Relaxed structures: P4/nmm BiOI(001) on Pm-3m KMgF3(100)

1 cell of BiOI(001) on 1 of KMgF3(100), with [010] along [010]; the film is strained by −1.1% and −1.1% in the plane and +2.7% along its normal. The learned potential PET-MAD placed the film on the substrate, for up to three pairs of terminations. DFT then relaxed up to 6 Å on each side of the interface, with the rest of the substrate held and the rest of the film rigid, and the same atoms of each slab alone.

The interface (4 Bi, 15 F, 4 I, 5 K, 5 Mg and 4 O atoms), relaxed in r2SCAN+rVV10:
37
Lattice="3.95 0 0 0 3.95 0 0 0 50.4" pbc="T T F"
F 3.947 1.976 6.812
F 1.966 3.95 6.812
Mg 1.971 1.976 6.921
K 3.947 3.949 8.806
F 1.974 1.975 8.861
F 1.971 0.001 10.834
Mg 1.976 1.976 10.841
F 3.948 1.975 10.833
K 0 0 12.822
F 1.975 1.975 12.822
F 1.975 0 14.797
F 0 1.975 14.797
Mg 1.975 1.975 14.797
K 0 0 16.772
F 1.975 1.975 16.772
F 1.975 0 18.747
F 0 1.975 18.747
Mg 1.975 1.975 18.747
K 0 0 20.722
F 1.975 1.975 20.736
F 1.976 0 22.709
F 0.001 1.975 22.709
Mg 1.976 1.975 22.733
K 0.001 0 24.617
F 1.976 1.975 24.709
I 0.001 1.987 27.855
Bi 1.976 0.012 29.731
O 0.001 0.013 30.966
O 1.975 1.987 30.967
Bi 0 1.988 32.2
I 1.975 0.013 34.073
I 3.95 1.987 37.34
Bi 1.975 0.013 39.211
O 0 0.011 40.449
O 1.974 1.987 40.447
Bi 3.946 1.985 41.683
I 1.977 0.012 43.56

The strained slab of P4/nmm BiOI(001) alone (4 Bi, 4 I and 4 O atoms), relaxed in r2SCAN+rVV10:
12
Lattice="3.95 0 0 0 3.95 0 0 0 28.8" pbc="T T F"
I 0 1.99 6.545
Bi 1.974 0.015 8.423
O 0.002 0.015 9.66
O 1.974 1.99 9.657
Bi 0 1.991 10.896
I 1.975 0.016 12.769
I 0 1.99 16.036
Bi 1.976 0.016 17.907
O 0 0.014 19.144
O 1.974 1.989 19.142
Bi 3.946 1.988 20.379
I 1.977 0.015 22.255

The interface (4 Bi, 15 F, 4 I, 5 K, 5 Mg and 4 O atoms), relaxed in r2SCAN+rVV10:
37
Lattice="3.95 0 0 0 3.95 0 0 0 50.4" pbc="T T F"
F 1.971 1.975 6.857
K 3.949 3.949 6.932
Mg 1.972 1.975 8.836
F 1.974 0 8.853
F 3.948 1.975 8.851
F 1.973 1.975 10.829
K 3.947 3.946 10.84
F 1.975 0 12.815
F 0 1.975 12.815
Mg 1.975 1.975 12.815
K 0 0 14.79
F 1.975 1.975 14.79
F 1.975 0 16.765
F 0 1.975 16.765
Mg 1.975 1.975 16.765
K 0 0 18.74
F 1.975 1.975 18.74
F 0 1.975 20.733
Mg 1.975 1.975 20.718
F 1.975 3.95 20.733
F 1.974 1.974 22.703
K 3.949 3.949 22.76
Mg 1.974 1.974 24.641
F 3.949 1.974 24.75
F 1.974 3.949 24.75
I 1.939 1.952 27.861
Bi 3.911 3.925 29.705
O 3.913 1.951 30.941
O 1.937 3.926 30.941
Bi 1.938 1.951 32.171
I 3.913 3.926 34.044
I 1.937 1.95 37.311
Bi 3.913 3.926 39.182
O 3.912 1.949 40.418
O 1.938 3.924 40.42
Bi 1.934 1.948 41.654
I 3.915 3.925 43.531
